Relaxed structures: Fm-3m KF(100) on Pnma Sb2S3(100)

3 cells of KF(100) on 1 of Sb2S3(100), with [011] along [010]; the film is strained by +2.9% and +0.2% in the plane and −0.3% along its normal. The learned potential PET-MAD placed the film on the substrate, for up to three pairs of terminations. DFT then relaxed up to 6 Å on each side of the interface, with the rest of the substrate held and the rest of the film rigid, and the same atoms of each slab alone.

The interface (21 F, 21 K, 24 S and 16 Sb atoms), relaxed in r2SCAN+rVV10:
82
Lattice="3.8389 0 0 0 11.2201 0 0 0 53.76" pbc="T T F"
S 0.951 2.081 6.717
Sb 2.872 0.428 7.407
S 2.871 4.945 7.458
S 0.956 9.772 8.534
Sb 0.952 3.829 8.645
Sb 2.875 7.598 9.395
S 2.874 1.307 9.677
S 0.954 6.249 10.429
Sb 0.949 10.801 10.77
S 2.873 9.023 11.445
S 0.96 3.47 12.447
Sb 2.879 5.224 13.1
S 2.879 0.681 13.371
S 0.96 6.979 14.22
Sb 0.96 1.948 14.465
Sb 2.879 9.272 15.121
S 2.879 4.241 15.365
S 0.96 10.539 16.214
Sb 0.96 5.997 16.486
S 2.879 7.751 17.138
S 0.96 2.14 18.169
Sb 2.879 0.387 18.821
S 2.879 4.929 19.093
S 0.96 9.851 19.942
Sb 0.96 3.662 20.186
Sb 2.879 7.558 20.842
S 2.879 1.369 21.087
S 0.96 6.291 21.936
Sb 0.96 10.834 22.207
S 2.879 9.08 22.86
S 0.967 3.452 23.89
Sb 2.89 5.231 24.546
S 2.883 0.68 24.847
S 0.967 6.952 25.665
Sb 0.964 1.974 25.914
Sb 2.885 9.407 26.649
S 2.883 4.224 26.795
S 0.966 10.581 27.808
Sb 0.969 6.036 27.932
S 2.884 7.736 28.564
F 2.853 5.929 31.14
K 0.938 0.356 31.203
F 2.855 2.244 31.252
K 0.934 4.054 31.261
K 0.944 7.932 31.3
F 2.86 9.746 31.354
F 0.935 4.117 33.848
F 0.935 0.379 33.86
K 2.855 2.224 33.87
K 2.855 5.974 33.851
F 0.935 7.831 33.871
K 2.855 9.738 33.908
K 0.935 0.368 36.5
F 2.854 2.238 36.5
K 0.935 4.108 36.5
F 2.854 5.978 36.5
K 0.935 7.848 36.5
F 2.854 9.718 36.5
F 0.935 0.368 39.129
K 2.854 2.238 39.129
F 0.935 4.108 39.129
K 2.854 5.978 39.129
F 0.935 7.848 39.129
K 2.854 9.718 39.129
K 0.935 0.368 41.759
F 2.854 2.238 41.759
K 0.935 4.108 41.759
F 2.854 5.978 41.759
K 0.935 7.848 41.759
F 2.854 9.718 41.759
F 0.935 0.372 44.403
K 2.864 2.246 44.391
F 0.935 4.112 44.403
K 2.864 5.986 44.391
F 0.935 7.852 44.403
K 2.864 9.726 44.391
K 0.935 0.368 47.023
F 2.854 2.237 47.001
K 0.935 4.108 47.023
F 2.854 5.977 47.001
K 0.935 7.848 47.023
F 2.854 9.717 47.001

The strained slab of Fm-3m KF(100) alone (21 F and 21 K atoms), relaxed in r2SCAN+rVV10:
42
Lattice="3.8389 0 0 0 11.2201 0 0 0 28.8" pbc="T T F"
K 0.932 0.367 6.507
F 2.852 2.237 6.525
K 0.932 4.107 6.507
F 2.852 5.977 6.525
K 0.932 7.847 6.507
F 2.852 9.717 6.525
F 0.932 0.368 9.132
K 2.852 2.237 9.142
F 0.932 4.108 9.132
K 2.852 5.977 9.142
F 0.932 7.848 9.132
K 2.852 9.717 9.142
K 0.932 0.367 11.771
F 2.852 2.237 11.771
K 0.932 4.107 11.771
F 2.852 5.977 11.771
K 0.932 7.847 11.771
F 2.852 9.717 11.771
F 0.932 0.367 14.4
K 2.852 2.237 14.4
F 0.932 4.107 14.4
K 2.852 5.977 14.4
F 0.932 7.847 14.4
K 2.852 9.717 14.4
K 0.932 0.367 17.03
F 2.852 2.237 17.03
K 0.932 4.107 17.03
F 2.852 5.977 17.03
K 0.932 7.847 17.03
F 2.852 9.717 17.03
F 0.933 0.371 19.674
K 2.861 2.245 19.662
F 0.933 4.111 19.674
K 2.861 5.985 19.662
F 0.933 7.851 19.674
K 2.861 9.725 19.662
K 0.932 0.367 22.294
F 2.852 2.235 22.272
K 0.932 4.107 22.294
F 2.852 5.975 22.272
K 0.932 7.847 22.294
F 2.852 9.715 22.272
